Relaxed structures: SnTaNbO6

Films of SnTaNbO6 with (010) faces were cut to different thicknesses. Each has the bulk's composition, and bare surfaces. Indices refer to the conventional cell of the ordered crystal (Cm). The in-plane lattice was held at the bulk's, and all atoms relaxed.

SnTaNbO6 (Cm), relaxed in PBEsol:
{"group": "Cm", "cell": {"a": 9.977, "b": 3.84, "c": 7.465, "beta": 114.91}, "sites": [["Nb", "2a", 0.3252, 0.5, 0.4014], ["O", "2a", 0.0214, 0, 0.7136], ["O", "2a", 0.1828, 0.5, 0.153], ["O", "2a", 0.2029, 0.5, 0.5901], ["O", "2a", 0.3015, 0, 0.4598], ["O", "2a", 0.3406, 0, 0.8854], ["O", "2a", 0.4936, 0.5, 0.3571], ["Sn", "2a", 0.0007, 0, 0.0084], ["Ta", "2a", 0.1799, 0, 0.6416]]}

The (010) surface of SnTaNbO6 (Cm), 3.8 Å film, relaxed in HSE06:
18
Lattice="9.8791 -0.2349 0 -2.7701 7.1935 0 0 0 14.9199" pbc="T T F"
O 1.663 0.01 5.796
O 8.084 0.09 6.115
O 4.834 0.186 6.074
O 0.487 4.558 6.078
Nb 0.435 6.429 6.347
O 6.463 2.373 6.849
Ta 6.523 0.152 7.03
Sn 0.026 0.069 7.212
O 0.067 2.12 7.365
O 3.622 5.599 7.555
Sn 3.58 3.549 7.708
Ta 0.198 3.866 7.89
O 0.138 6.087 8.071
Nb 6.76 2.715 8.573
O 6.812 0.843 8.842
O 1.759 3.804 8.805
O -1.491 3.901 8.846
O 5.217 3.489 9.124

The (010) surface of SnTaNbO6 (Cm), 3.8 Å film, relaxed in PBEsol:
18
Lattice="9.6191 0 0 -2.5309 7.0219 0 0 0 14.9199" pbc="T T F"
O 1.624 0.047 5.829
O 4.685 0.473 5.992
O 7.903 0.05 6.105
O 0.703 4.467 6.11
Nb 0.672 6.353 6.372
O 6.39 2.503 6.808
Ta 6.349 0.335 6.996
Sn 0.055 0.064 7.326
O -0.163 2.128 7.387
O 3.381 5.639 7.533
Sn 3.599 3.575 7.594
Ta 0.274 3.846 7.924
O 0.315 6.014 8.112
Nb 6.747 2.842 8.548
O 6.778 0.956 8.81
O 1.828 3.561 8.815
O -1.39 3.984 8.928
O 5.168 3.558 9.091

The (010) surface of SnTaNbO6 (Cm), 3.8 Å film, relaxed in r2SCAN:
18
Lattice="9.8379 -0.1938 0 -2.7299 7.1369 0 0 0 14.9199" pbc="T T F"
O 1.631 0.03 5.84
O 4.816 0.252 6.036
O 8.072 0.072 6.101
O 0.512 4.524 6.098
Nb 0.474 6.408 6.367
O 6.492 2.402 6.812
Ta 6.5 0.178 7.005
Sn 0.015 0.039 7.263
O 0.017 2.094 7.397
O 3.571 5.566 7.523
Sn 3.569 3.51 7.657
Ta 0.216 3.844 7.915
O 0.208 6.068 8.108
Nb 6.758 2.743 8.553
O 6.795 0.859 8.822
O 1.788 3.737 8.819
O -1.468 3.918 8.884
O 5.185 3.502 9.08

The (010) surface of SnTaNbO6 (Cm), 5.8 Å film, relaxed in HSE06:
27
Lattice="9.8791 -0.2349 0 -2.7701 7.1935 0 0 0 16.8398" pbc="T T F"
O 7.769 -0.006 5.494
O 4.541 0.308 5.59
Ta 6.397 0.316 6.486
O 6.217 2.284 6.651
Sn 3.635 3.795 6.718
Nb 0.784 6.421 6.717
O 0.542 4.499 6.806
O -0.931 6.936 6.85
O 2.963 5.752 6.956
O 3.992 -0.069 8.42
O 6.961 0.703 8.42
O 0.133 1.701 8.42
Nb 6.622 2.801 8.42
O 2.373 3.322 8.42
Ta 0.422 3.483 8.42
O 8.27 3.621 8.42
O 5.055 3.925 8.42
Sn -2.459 6.841 8.42
O 2.963 5.752 9.884
O 0.542 4.499 10.034
O -0.931 6.936 9.99
Sn 3.635 3.795 10.122
Nb 0.784 6.421 10.123
O 6.217 2.284 10.189
Ta 6.397 0.316 10.354
O 4.541 0.308 11.25
O 7.769 -0.006 11.346

The (010) surface of SnTaNbO6 (Cm), 5.8 Å film, relaxed in PBEsol:
27
Lattice="9.6191 0 0 -2.5309 7.0219 0 0 0 16.8398" pbc="T T F"
O 7.626 0.001 5.505
O 4.42 0.484 5.589
Ta 6.26 0.426 6.486
O 6.223 2.408 6.618
Sn 3.665 3.746 6.702
Nb 0.892 6.397 6.718
O 0.653 4.464 6.783
O -0.849 6.869 6.841
O 3.006 5.715 6.994
O 3.831 0.11 8.42
O 6.834 0.777 8.42
O -0.009 1.747 8.42
Nb 6.625 2.897 8.42
O 2.428 3.199 8.42
Ta 0.498 3.485 8.42
O 5.045 3.968 8.42
O 8.112 4 8.42
Sn -2.375 6.673 8.42
O 3.006 5.715 9.846
O -0.849 6.869 9.998
Sn 3.665 3.746 10.137
O 0.653 4.464 10.057
Nb 0.892 6.397 10.122
O 6.223 2.408 10.221
Ta 6.26 0.426 10.354
O 7.626 0.001 11.335
O 4.42 0.484 11.251

The (010) surface of SnTaNbO6 (Cm), 5.8 Å film, relaxed in r2SCAN:
27
Lattice="9.8379 -0.1938 0 -2.7299 7.1369 0 0 0 16.8398" pbc="T T F"
O 7.77 -0.032 5.506
O 4.537 0.339 5.575
Ta 6.392 0.322 6.488
O 6.236 2.298 6.632
Sn 3.621 3.751 6.715
Nb 0.804 6.411 6.72
O 0.557 4.48 6.798
O -0.926 6.924 6.866
O 2.972 5.713 6.978
O 3.988 0.008 8.42
O 6.962 0.706 8.42
O 0.07 1.699 8.42
Nb 6.622 2.813 8.42
O 2.37 3.27 8.42
Ta 0.421 3.473 8.42
O 8.242 3.709 8.42
O 5.023 3.901 8.42
Sn -2.459 6.778 8.42
O 2.972 5.713 9.862
O 0.557 4.48 10.042
O -0.926 6.924 9.974
Sn 3.621 3.751 10.125
Nb 0.804 6.411 10.12
O 6.236 2.298 10.208
Ta 6.392 0.322 10.351
O 7.77 -0.032 11.334
O 4.537 0.339 11.265

The (010) surface of SnTaNbO6 (Cm), 7.7 Å film, relaxed in HSE06:
36
Lattice="9.8791 -0.2349 0 -2.7701 7.1935 0 0 0 18.7598" pbc="T T F"
O 4.787 0.299 5.798
O 5.457 6.939 6.232
O 1.883 0.06 6.292
O 0.406 4.563 6.385
O 6.678 2.146 6.601
Nb 0.663 6.43 6.581
Ta 6.535 0.163 6.755
Sn 3.591 3.627 6.903
O 3.097 5.629 7.134
Sn 0.004 0.046 7.645
O -0.513 2.142 8.009
Ta 0.26 3.798 8.179
O 8.11 4.188 8.244
Nb 6.832 2.877 8.309
O 2.028 3.287 8.276
O 5.23 3.707 8.343
O 0.645 6.216 8.435
O 6.59 0.683 8.622
O 0.265 4.397 10.137
O 6.97 2.502 10.325
O 1.676 0.227 10.417
O 4.556 0.708 10.516
Nb 0.508 6.591 10.45
O 5.583 6.766 10.484
Ta 6.584 0.084 10.581
O 3.042 5.621 10.751
Sn 3.559 3.525 11.115
O -0.457 2.149 11.625
Sn 0.037 0.148 11.857
Ta 0.21 3.877 12.005
Nb 6.987 2.716 12.178
O 0.354 5.86 12.159
O 6.731 0.848 12.375
O 1.903 3.459 12.528
O 5.438 3.539 12.468
O -1.538 4.013 12.961

The (010) surface of SnTaNbO6 (Cm), 7.7 Å film, relaxed in PBEsol:
36
Lattice="9.6191 0 0 -2.5309 7.0219 0 0 0 18.7598" pbc="T T F"
O 4.665 0.486 5.745
O 5.553 6.786 6.278
O 1.827 0.158 6.405
O 0.529 4.503 6.383
O 6.62 2.277 6.535
Nb 0.889 6.349 6.613
Ta 6.401 0.308 6.721
Sn 3.581 3.591 6.862
O 3.047 5.628 7.091
Sn -2.437 6.995 7.789
O -0.633 2.223 8.152
Ta 0.322 3.814 8.221
O 7.909 4.527 8.175
Nb 6.825 3.009 8.254
O 2.046 3.152 8.268
O 5.138 3.73 8.332
O 0.778 6.091 8.489
O 6.415 0.811 8.58
O 0.34 4.322 10.18
O 6.853 2.58 10.271
O 1.594 0.219 10.428
Ta 6.397 0.303 10.539
Nb 0.75 6.52 10.505
O 5.59 6.663 10.492
O 4.364 1.016 10.585
O 2.911 5.734 10.608
Sn 3.638 3.484 10.971
O -0.497 2.117 11.669
Sn 0.036 0.08 11.898
Ta 0.326 3.819 12.039
Nb 6.964 2.838 12.147
O 0.545 5.787 12.225
O 6.604 0.992 12.377
O 5.371 3.669 12.354
O 2.009 3.275 12.482
O -1.41 3.997 13.015

The (010) surface of SnTaNbO6 (Cm), 7.7 Å film, relaxed in r2SCAN:
36
Lattice="9.8379 -0.1938 0 -2.7299 7.1369 0 0 0 18.7598" pbc="T T F"
O 4.773 0.35 5.79
O 5.505 6.849 6.275
O 1.862 0.112 6.36
O 0.415 4.544 6.385
O 6.709 2.148 6.558
Nb 0.706 6.411 6.602
Ta 6.53 0.166 6.746
Sn 3.583 3.576 6.876
O 3.068 5.583 7.098
Sn 0.033 0.044 7.714
O -0.596 2.167 8.064
Ta 0.263 3.796 8.193
O 8.077 4.283 8.21
Nb 6.858 2.898 8.27
O 2.016 3.218 8.256
O 5.215 3.69 8.303
O 0.693 6.169 8.467
O 6.549 0.685 8.605
O 0.266 4.35 10.155
O 6.977 2.504 10.292
O 1.661 0.218 10.457
O 4.523 0.811 10.549
Nb 0.575 6.563 10.49
O 5.57 6.689 10.504
Ta 6.547 0.131 10.567
O 2.958 5.639 10.695
Sn 3.587 3.516 11.045
O -0.486 2.112 11.662
Sn 0.029 0.104 11.884
Ta 0.246 3.832 12.014
Nb 6.99 2.745 12.157
O 0.425 5.814 12.202
O 6.699 0.878 12.375
O 5.416 3.584 12.4
O 1.951 3.377 12.485
O -1.511 4.015 12.97
